Relaxed structures: P42/mnm MgF2(100) on P-4m2 InGaP2(001) [zincblende (100)]

7 cells of MgF2(100) on 6 of InGaP2(001), with [01-1] along [110]; the film is strained by +3.1% and −4.9% in the plane and +0.7% along its normal. The learned potential PET-MAD placed the film on the substrate, for up to three pairs of terminations. DFT then relaxed up to 6 Å on each side of the interface, with the rest of the substrate held and the rest of the film rigid, and the same atoms of each slab alone.

The interface (112 F, 24 Ga, 24 In, 56 Mg and 48 P atoms), relaxed in r2SCAN+rVV10:
264
Lattice="3.9847 3.9847 0 -11.954 11.954 0 0 0 56" pbc="T T F"
Ga 1.993 1.992 7.35
Ga -1.991 5.976 7.35
Ga -5.976 9.961 7.35
P -1.99 3.791 7.436
P 1.992 4.178 7.436
P -5.975 7.776 7.436
P -1.993 8.162 7.436
P -9.96 11.761 7.436
P -5.978 12.147 7.436
In -0.001 3.982 9.076
In 3.984 3.983 9.074
In -3.985 7.967 9.076
In -0.001 7.968 9.074
In -7.97 11.951 9.076
In -3.985 11.952 9.074
P -0.002 1.989 10.635
P -3.987 5.973 10.635
P 0.003 5.975 10.635
P -7.972 9.958 10.635
P -3.982 9.96 10.635
P -7.967 13.944 10.635
Ga -1.992 1.992 11.932
Ga 1.992 1.992 11.932
Ga -5.977 5.977 11.932
Ga -1.992 5.977 11.932
Ga -9.962 9.962 11.932
Ga -5.977 9.962 11.932
P -1.992 3.985 13.239
P 1.992 3.985 13.239
P -5.977 7.969 13.239
P -1.992 7.969 13.239
P -9.962 11.954 13.239
P -5.977 11.954 13.239
In 0 0 14.787
In -3.985 3.985 14.787
In 0 3.985 14.787
In -7.969 7.969 14.787
In -3.985 7.969 14.787
In -7.969 11.954 14.787
P 0 1.992 16.335
P -3.985 5.977 16.335
P 0 5.977 16.335
P -7.969 9.962 16.335
P -3.985 9.962 16.335
P -7.969 13.946 16.335
Ga -1.992 1.992 17.641
Ga 1.992 1.992 17.641
Ga -5.977 5.977 17.641
Ga -1.992 5.977 17.641
Ga -9.962 9.962 17.641
Ga -5.977 9.962 17.641
P -1.992 3.985 18.948
P 1.992 3.985 18.948
P -5.977 7.969 18.948
P -1.992 7.969 18.948
P -9.962 11.954 18.948
P -5.977 11.954 18.948
In 0 0 20.496
In -3.985 3.985 20.496
In 0 3.985 20.496
In -7.969 7.969 20.496
In -3.985 7.969 20.496
In -7.969 11.954 20.496
P 0 1.992 22.044
P -3.985 5.977 22.044
P 0 5.977 22.044
P -7.969 9.962 22.044
P -3.985 9.962 22.044
P -7.969 13.946 22.044
Ga -1.992 1.992 23.351
Ga 1.992 1.992 23.351
Ga -5.977 5.977 23.351
Ga -1.992 5.977 23.351
Ga -9.962 9.962 23.351
Ga -5.977 9.962 23.351
P -1.987 3.974 24.625
P -5.984 7.981 24.636
P -1.982 7.972 24.609
P 1.998 3.97 24.686
P -9.961 11.959 24.703
P -5.986 11.962 24.672
In -3.965 7.986 26.144
In -0.03 3.939 26.22
In 0.004 7.93 26.158
In -7.963 8.01 26.21
In -0.004 0.007 26.294
In -7.956 11.991 26.282
P -3.724 5.984 27.721
Ga -5.899 5.993 27.834
P -0.339 5.958 27.77
P -4.099 9.961 27.8
P 0.061 1.996 27.926
P -7.677 9.961 27.869
P -8.07 13.962 27.986
Ga 1.839 5.99 28.109
Ga -9.857 9.969 28.263
F -2.481 2.7 30.234
F 1.672 3.88 30.31
F -9.957 12.752 30.448
F -4.277 8.223 30.451
F -9.481 9.981 30.491
F -4.887 11.173 30.493
F -3.726 5.342 30.609
Mg -9.436 14.4 31.198
Mg -3.84 9.839 31.307
Mg -2.538 4.184 31.43
Mg 2.087 5.316 31.442
Mg -3.238 6.988 31.378
Mg -8.321 8.721 31.388
Mg -8.891 11.575 31.412
F -6.955 7.505 32.145
F -2.418 8.668 32.135
F -7.521 10.373 32.136
F -8.079 13.236 32.135
F 3.343 4.056 32.201
F -1.772 5.854 32.15
F -1.258 2.982 32.324
F 1.267 2.118 32.757
F 0.702 4.962 32.778
F 0.133 7.759 32.814
F -5.028 9.493 32.824
F -4.431 6.659 32.871
F -10.096 11.203 32.875
F -5.576 12.365 32.857
Mg -1.153 8.994 33.647
Mg 0.062 3.321 33.71
Mg -0.555 6.157 33.694
Mg -5.711 7.858 33.68
Mg -6.259 10.715 33.678
Mg -11.354 12.431 33.681
Mg -6.853 13.563 33.689
F -0.624 1.685 34.597
F -1.198 4.534 34.592
F -1.801 7.37 34.568
F -6.947 9.083 34.56
F -2.382 10.206 34.571
F -7.516 11.919 34.558
F -8.058 14.787 34.592
F 1.366 3.686 35.105
F -3.781 5.369 35.098
F 0.786 6.517 35.103
F -4.365 8.226 35.116
F -9.491 9.931 35.127
F -4.93 11.071 35.114
F -10.031 12.797 35.103
Mg -2.564 4.164 36.016
Mg 1.99 5.303 36.016
Mg -3.133 7.01 36.016
Mg -8.257 8.718 36.016
Mg -3.703 9.857 36.016
Mg -8.826 11.564 36.016
Mg -9.395 14.411 36.016
F -1.365 2.941 36.935
F 3.189 4.079 36.935
F -1.934 5.787 36.935
F -7.057 7.495 36.935
F -2.503 8.633 36.935
F -7.626 10.341 36.935
F -8.196 13.187 36.935
F 1.197 2.087 37.405
F 0.628 4.933 37.405
F -4.496 6.64 37.405
F 0.058 7.779 37.405
F -5.065 9.487 37.405
F -10.188 11.194 37.405
F -5.634 12.333 37.405
Mg -0.002 3.31 38.324
Mg -0.571 6.156 38.324
Mg -5.695 7.864 38.324
Mg -1.141 9.002 38.324
Mg -6.264 10.71 38.324
Mg -11.387 12.418 38.324
Mg -6.833 13.556 38.324
F -0.632 1.686 39.244
F -1.201 4.532 39.244
F -1.77 7.378 39.244
F -6.893 9.086 39.244
F -2.339 10.224 39.244
F -7.462 11.932 39.244
F -8.032 14.778 39.244
F 1.359 3.679 39.715
F -3.765 5.387 39.715
F 0.789 6.526 39.715
F -4.334 8.233 39.715
F -9.457 9.941 39.715
F -4.903 11.079 39.715
F -10.026 12.787 39.715
Mg -2.564 4.164 40.633
Mg 1.99 5.303 40.633
Mg -3.133 7.01 40.633
Mg -8.257 8.718 40.633
Mg -3.703 9.857 40.633
Mg -8.826 11.564 40.633
Mg -9.395 14.411 40.633
F -1.365 2.941 41.552
F 3.189 4.079 41.552
F -1.934 5.787 41.552
F -7.057 7.495 41.552
F -2.503 8.633 41.552
F -7.626 10.341 41.552
F -8.196 13.187 41.552
F 1.197 2.087 42.022
F 0.628 4.933 42.022
F -4.496 6.64 42.022
F 0.058 7.779 42.022
F -5.065 9.487 42.022
F -10.188 11.194 42.022
F -5.634 12.333 42.022
Mg -0.002 3.31 42.941
Mg -0.571 6.156 42.941
Mg -5.695 7.864 42.941
Mg -1.141 9.002 42.941
Mg -6.264 10.71 42.941
Mg -11.387 12.418 42.941
Mg -6.833 13.556 42.941
F -0.639 1.683 43.859
F -1.208 4.529 43.859
F -1.777 7.375 43.859
F -6.901 9.083 43.859
F -2.347 10.221 43.859
F -7.47 11.929 43.859
F -8.039 14.775 43.859
F 1.344 3.675 44.358
F -3.779 5.382 44.358
F 0.775 6.521 44.358
F -4.348 8.229 44.358
F -9.472 9.936 44.358
F -4.918 11.075 44.358
F -10.041 12.783 44.358
Mg -2.56 4.163 45.263
Mg 1.994 5.302 45.263
Mg -3.129 7.009 45.263
Mg -8.252 8.717 45.263
Mg -3.698 9.856 45.263
Mg -8.822 11.563 45.263
Mg -9.391 14.409 45.263
F -1.324 2.947 46.156
F 3.23 4.086 46.156
F -1.893 5.794 46.156
F -7.016 7.501 46.156
F -2.462 8.64 46.156
F -7.585 10.348 46.156
F -8.154 13.194 46.156
F 1.299 2.12 46.746
F -3.824 3.827 46.746
F 0.73 4.966 46.746
F -4.393 6.674 46.746
F -4.962 9.52 46.746
F -10.085 11.227 46.746
F -5.531 12.366 46.746
Mg -0.053 3.313 47.594
Mg -0.622 6.16 47.594
Mg -5.745 7.867 47.594
Mg -1.191 9.006 47.594
Mg -6.314 10.713 47.594
Mg -11.438 12.421 47.594
Mg -6.884 13.56 47.594
F -0.358 1.768 48.618
F -0.927 4.614 48.618
F -6.05 6.322 48.618
F -1.496 7.46 48.618
F -6.619 9.168 48.618
F -7.189 12.014 48.618
F -7.758 14.861 48.618

The strained slab of P42/mnm MgF2(100) alone (112 F and 56 Mg atoms), relaxed in r2SCAN+rVV10:
168
Lattice="3.9847 3.9847 0 -11.954 11.954 0 0 0 32" pbc="T T F"
F 1.615 3.76 6.881
F -3.507 5.469 6.88
F 1.044 6.606 6.882
F -4.078 8.314 6.882
F -9.2 10.022 6.881
F -4.646 11.161 6.881
F -9.77 12.868 6.881
Mg -2.617 4.17 7.882
Mg 1.937 5.308 7.882
Mg -3.186 7.016 7.882
Mg -8.309 8.724 7.882
Mg -3.755 9.862 7.882
Mg -8.878 11.57 7.882
Mg -9.448 14.416 7.882
F -1.262 2.977 8.728
F 3.291 4.116 8.729
F -1.832 5.823 8.729
F -6.955 7.531 8.729
F -2.4 8.67 8.728
F -7.524 10.377 8.728
F -8.093 13.223 8.728
F 1.24 2.1 9.327
F 0.671 4.946 9.327
F -4.452 6.654 9.327
F 0.102 7.792 9.327
F -5.021 9.5 9.327
F -10.144 11.208 9.327
F -5.591 12.346 9.327
Mg -0.001 3.315 10.209
Mg -0.57 6.162 10.21
Mg -5.693 7.869 10.209
Mg -1.139 9.008 10.21
Mg -6.262 10.716 10.21
Mg -11.385 12.423 10.21
Mg -6.831 13.562 10.209
F -0.652 1.688 11.119
F -1.221 4.534 11.119
F -1.791 7.38 11.119
F -6.914 9.088 11.119
F -2.36 10.226 11.119
F -7.483 11.934 11.119
F -8.052 14.78 11.119
F 1.345 3.679 11.626
F -3.778 5.387 11.626
F 0.776 6.526 11.626
F -4.348 8.233 11.626
F -9.471 9.941 11.626
F -4.917 11.08 11.626
F -10.04 12.787 11.626
Mg -2.568 4.168 12.54
Mg 1.986 5.306 12.54
Mg -3.137 7.014 12.54
Mg -8.26 8.722 12.54
Mg -3.706 9.86 12.54
Mg -8.829 11.568 12.54
Mg -9.399 14.414 12.54
F -1.369 2.945 13.459
F 3.185 4.083 13.459
F -1.938 5.791 13.459
F -7.061 7.498 13.459
F -2.507 8.637 13.459
F -7.63 10.345 13.459
F -8.199 13.191 13.459
F 1.193 2.09 13.928
F 0.624 4.936 13.928
F -4.499 6.644 13.928
F 0.055 7.783 13.928
F -5.068 9.49 13.928
F -10.192 11.198 13.928
F -5.638 12.337 13.928
Mg -0.006 3.314 14.847
Mg -0.575 6.16 14.847
Mg -5.698 7.867 14.847
Mg -1.144 9.006 14.847
Mg -6.267 10.714 14.847
Mg -11.39 12.421 14.847
Mg -6.837 13.56 14.847
F -0.635 1.69 15.768
F -1.204 4.536 15.768
F -1.774 7.382 15.768
F -6.897 9.09 15.768
F -2.343 10.228 15.768
F -7.466 11.936 15.768
F -8.035 14.782 15.768
F 1.355 3.683 16.238
F -3.768 5.391 16.238
F 0.786 6.529 16.238
F -4.338 8.237 16.238
F -9.461 9.945 16.238
F -4.907 11.083 16.238
F -10.03 12.791 16.238
Mg -2.568 4.168 17.157
Mg 1.986 5.306 17.157
Mg -3.137 7.014 17.157
Mg -8.26 8.722 17.157
Mg -3.706 9.86 17.157
Mg -8.829 11.568 17.157
Mg -9.399 14.414 17.157
F -1.369 2.945 18.076
F 3.185 4.083 18.076
F -1.938 5.791 18.076
F -7.061 7.498 18.076
F -2.507 8.637 18.076
F -7.63 10.345 18.076
F -8.199 13.191 18.076
F 1.193 2.09 18.545
F 0.624 4.936 18.545
F -4.499 6.644 18.545
F 0.055 7.783 18.545
F -5.068 9.49 18.545
F -10.192 11.198 18.545
F -5.638 12.337 18.545
Mg -0.006 3.314 19.465
Mg -0.575 6.16 19.465
Mg -5.698 7.867 19.465
Mg -1.144 9.006 19.465
Mg -6.267 10.714 19.465
Mg -11.39 12.421 19.465
Mg -6.837 13.56 19.465
F -0.643 1.686 20.383
F -1.212 4.532 20.383
F -1.781 7.379 20.383
F -6.904 9.086 20.383
F -2.35 10.225 20.383
F -7.473 11.933 20.383
F -8.043 14.779 20.383
F 1.34 3.679 20.881
F -3.783 5.386 20.881
F 0.771 6.525 20.881
F -4.352 8.232 20.881
F -9.475 9.94 20.881
F -4.922 11.079 20.881
F -10.045 12.786 20.881
Mg -2.564 4.167 21.786
Mg 1.99 5.306 21.786
Mg -3.133 7.013 21.786
Mg -8.256 8.721 21.786
Mg -3.702 9.859 21.786
Mg -8.825 11.567 21.786
Mg -9.395 14.413 21.786
F -1.327 2.951 22.68
F 3.227 4.09 22.68
F -1.897 5.797 22.68
F -7.02 7.505 22.68
F -2.466 8.644 22.68
F -7.589 10.351 22.68
F -8.158 13.197 22.68
F 1.296 2.123 23.27
F -3.827 3.831 23.27
F 0.727 4.97 23.27
F -4.397 6.677 23.27
F -4.966 9.524 23.27
F -10.089 11.231 23.27
F -5.535 12.37 23.27
Mg -0.057 3.317 24.117
Mg -0.626 6.163 24.117
Mg -5.749 7.871 24.117
Mg -1.195 9.009 24.117
Mg -6.318 10.717 24.117
Mg -11.441 12.425 24.117
Mg -6.887 13.563 24.117
F -0.361 1.772 25.142
F -0.931 4.618 25.142
F -6.054 6.326 25.142
F -1.5 7.464 25.142
F -6.623 9.172 25.142
F -7.192 12.018 25.142
F -7.761 14.864 25.142

The interface (112 F, 24 Ga, 24 In, 56 Mg and 48 P atoms), relaxed in r2SCAN+rVV10:
264
Lattice="3.9847 3.9847 0 -11.954 11.954 0 0 0 56" pbc="T T F"
In -0.005 0.008 7.287
In -3.99 3.993 7.287
In -7.974 7.977 7.287
P -0.003 2.363 7.624
P -0.003 5.621 7.625
P -3.988 6.348 7.624
P -3.988 9.605 7.625
P -7.972 10.333 7.624
P -7.972 13.59 7.625
Ga 1.988 1.993 9.016
Ga -1.997 5.978 9.016
Ga 1.987 5.978 9.015
Ga -5.981 9.963 9.016
Ga -1.998 9.963 9.015
Ga -5.983 13.947 9.015
P -2.006 3.985 10.348
P 2.007 3.985 10.348
P -5.991 7.969 10.348
P -1.978 7.97 10.348
P -9.975 11.954 10.348
P -5.963 11.954 10.348
In 0 0 11.895
In -3.985 3.985 11.895
In 0 3.985 11.895
In -7.969 7.969 11.895
In -3.985 7.969 11.895
In -7.969 11.954 11.895
P 0 1.992 13.443
P -3.985 5.977 13.443
P 0 5.977 13.443
P -7.969 9.962 13.443
P -3.985 9.962 13.443
P -7.969 13.946 13.443
Ga -1.992 1.992 14.749
Ga 1.992 1.992 14.749
Ga -5.977 5.977 14.749
Ga -1.992 5.977 14.749
Ga -9.962 9.962 14.749
Ga -5.977 9.962 14.749
P -1.992 3.985 16.056
P 1.992 3.985 16.056
P -5.977 7.969 16.056
P -1.992 7.969 16.056
P -9.962 11.954 16.056
P -5.977 11.954 16.056
In 0 0 17.604
In -3.985 3.985 17.604
In 0 3.985 17.604
In -7.969 7.969 17.604
In -3.985 7.969 17.604
In -7.969 11.954 17.604
P 0 1.992 19.152
P -3.985 5.977 19.152
P 0 5.977 19.152
P -7.969 9.962 19.152
P -3.985 9.962 19.152
P -7.969 13.946 19.152
Ga -1.992 1.992 20.458
Ga 1.992 1.992 20.458
Ga -5.977 5.977 20.458
Ga -1.992 5.977 20.458
Ga -9.962 9.962 20.458
Ga -5.977 9.962 20.458
P -1.992 3.985 21.765
P 1.992 3.985 21.765
P -5.977 7.969 21.765
P -1.992 7.969 21.765
P -9.962 11.954 21.765
P -5.977 11.954 21.765
In 0 0 23.313
In -3.985 3.985 23.313
In 0 3.985 23.313
In -7.969 7.969 23.313
In -3.985 7.969 23.313
In -7.969 11.954 23.313
P -3.977 5.989 24.837
P -0.007 5.957 24.844
P -0.004 1.993 24.883
P -7.975 9.978 24.875
P -3.982 9.96 24.851
P -7.969 13.936 24.892
Ga 1.988 2.002 26.237
Ga -1.993 5.945 26.163
Ga -5.96 5.988 26.151
Ga 1.96 5.952 26.195
Ga -9.957 9.966 26.235
Ga -5.97 9.983 26.186
P -2.401 3.965 27.542
P -6.308 7.98 27.55
P -1.608 7.972 27.498
P 2.286 3.992 27.628
P -5.598 11.941 27.607
P -10.293 11.955 27.663
In -3.948 7.998 27.879
In -0.075 3.932 28.055
In -7.939 11.954 28.099
F -0.265 2.297 30.293
F -0.627 5.05 30.276
F -6.822 9.593 30.442
F -6.288 6.64 30.484
F -7.459 12.384 30.495
F -8.043 15.184 30.535
F -1.818 7.77 30.628
Mg 0.472 0.865 31.295
Mg -5.867 8.251 31.35
Mg -5.277 5.4 31.428
Mg -0.629 6.574 31.404
Mg -6.34 11.12 31.402
Mg -6.953 13.974 31.427
Mg 0.029 3.738 31.487
F -3.826 4.248 32.171
F -4.457 7.079 32.188
F -5.011 9.896 32.205
F -10.111 11.649 32.17
F -5.567 12.782 32.173
F 1.275 2.477 32.272
F 0.685 5.395 32.329
F -1.351 3.36 32.807
F 3.199 4.523 32.817
F -1.913 6.17 32.834
F -7.07 7.905 32.852
F -2.483 9.058 32.919
F -7.609 10.768 32.861
F -8.155 13.601 32.901
Mg 2.544 2.869 33.727
Mg -2.603 4.567 33.714
Mg -3.187 7.405 33.688
Mg -8.298 9.129 33.71
Mg -3.766 10.256 33.725
Mg -8.879 11.97 33.715
Mg 1.982 5.718 33.751
F 1.311 4.08 34.632
F -3.843 5.778 34.599
F 0.738 6.937 34.628
F -4.418 8.617 34.614
F -9.548 10.335 34.594
F -4.997 11.484 34.601
F -10.091 13.189 34.63
F -0.681 2.095 35.141
F -1.256 4.927 35.131
F -1.838 7.763 35.137
F -6.967 9.484 35.145
F -8.089 15.189 35.143
F -6.405 6.639 35.155
F -7.54 12.326 35.155
Mg 0.518 0.867 36.051
Mg -0.051 3.713 36.051
Mg -5.174 5.421 36.051
Mg -0.62 6.559 36.051
Mg -5.743 8.267 36.051
Mg -6.312 11.113 36.051
Mg -6.882 13.959 36.051
F 1.149 2.49 36.97
F -3.975 4.197 36.97
F 0.579 5.336 36.97
F -4.544 7.043 36.97
F -5.113 9.889 36.97
F -10.236 11.597 36.97
F -5.682 12.736 36.97
F -1.413 3.343 37.439
F 3.141 4.481 37.439
F -1.982 6.189 37.439
F -7.105 7.897 37.439
F -2.551 9.035 37.439
F -7.675 10.743 37.439
F -8.244 13.589 37.439
Mg 2.511 2.859 38.358
Mg -2.612 4.566 38.358
Mg 1.942 5.705 38.358
Mg -3.181 7.412 38.358
Mg -8.304 9.12 38.358
Mg -3.75 10.259 38.358
Mg -8.873 11.966 38.358
F 1.313 4.081 39.279
F -3.811 5.788 39.279
F 0.743 6.927 39.279
F -4.38 8.635 39.279
F -9.503 10.342 39.279
F -4.949 11.481 39.279
F -10.072 13.189 39.279
F -0.682 2.09 39.749
F -1.251 4.936 39.749
F -6.374 6.643 39.749
F -1.821 7.782 39.749
F -6.944 9.49 39.749
F -7.513 12.336 39.749
F -8.082 15.182 39.749
Mg 0.518 0.867 40.668
Mg -0.051 3.713 40.668
Mg -5.174 5.421 40.668
Mg -0.62 6.559 40.668
Mg -5.743 8.267 40.668
Mg -6.312 11.113 40.668
Mg -6.882 13.959 40.668
F 1.149 2.49 41.587
F -3.975 4.197 41.587
F 0.579 5.336 41.587
F -4.544 7.043 41.587
F -5.113 9.889 41.587
F -10.236 11.597 41.587
F -5.682 12.736 41.587
F -1.413 3.343 42.056
F 3.141 4.481 42.056
F -1.982 6.189 42.056
F -7.105 7.897 42.056
F -2.551 9.035 42.056
F -7.675 10.743 42.056
F -8.244 13.589 42.056
Mg 2.511 2.859 42.976
Mg -2.612 4.566 42.976
Mg 1.942 5.705 42.976
Mg -3.181 7.412 42.976
Mg -8.304 9.12 42.976
Mg -3.75 10.259 42.976
Mg -8.873 11.966 42.976
F 1.305 4.077 43.894
F -3.818 5.785 43.894
F 0.736 6.924 43.894
F -4.387 8.631 43.894
F -9.51 10.339 43.894
F -4.956 11.477 43.894
F -10.079 13.185 43.894
F -0.697 2.085 44.392
F -1.266 4.931 44.392
F -6.389 6.639 44.392
F -1.835 7.777 44.392
F -6.958 9.485 44.392
F -7.527 12.331 44.392
F -8.097 15.177 44.392
Mg 0.523 0.866 45.297
Mg -0.047 3.712 45.297
Mg -5.17 5.42 45.297
Mg -0.616 6.558 45.297
Mg -5.739 8.266 45.297
Mg -6.308 11.112 45.297
Mg -6.878 13.958 45.297
F 1.19 2.496 46.191
F -3.933 4.204 46.191
F 0.62 5.342 46.191
F -4.503 7.05 46.191
F -5.072 9.896 46.191
F -10.195 11.604 46.191
F -5.641 12.742 46.191
F -1.31 3.376 46.781
F 3.244 4.515 46.781
F -1.879 6.222 46.781
F -7.003 7.93 46.781
F -2.449 9.069 46.781
F -7.572 10.776 46.781
F -8.141 13.622 46.781
Mg 2.461 2.862 47.629
Mg -2.663 4.57 47.629
Mg 1.891 5.708 47.629
Mg -3.232 7.416 47.629
Mg -8.355 9.124 47.629
Mg -3.801 10.262 47.629
Mg -8.924 11.97 47.629
F -2.968 3.024 48.653
F 1.586 4.163 48.653
F -3.537 5.871 48.653
F -4.106 8.717 48.653
F -9.229 10.424 48.653
F -4.675 11.563 48.653
F -9.798 13.271 48.653
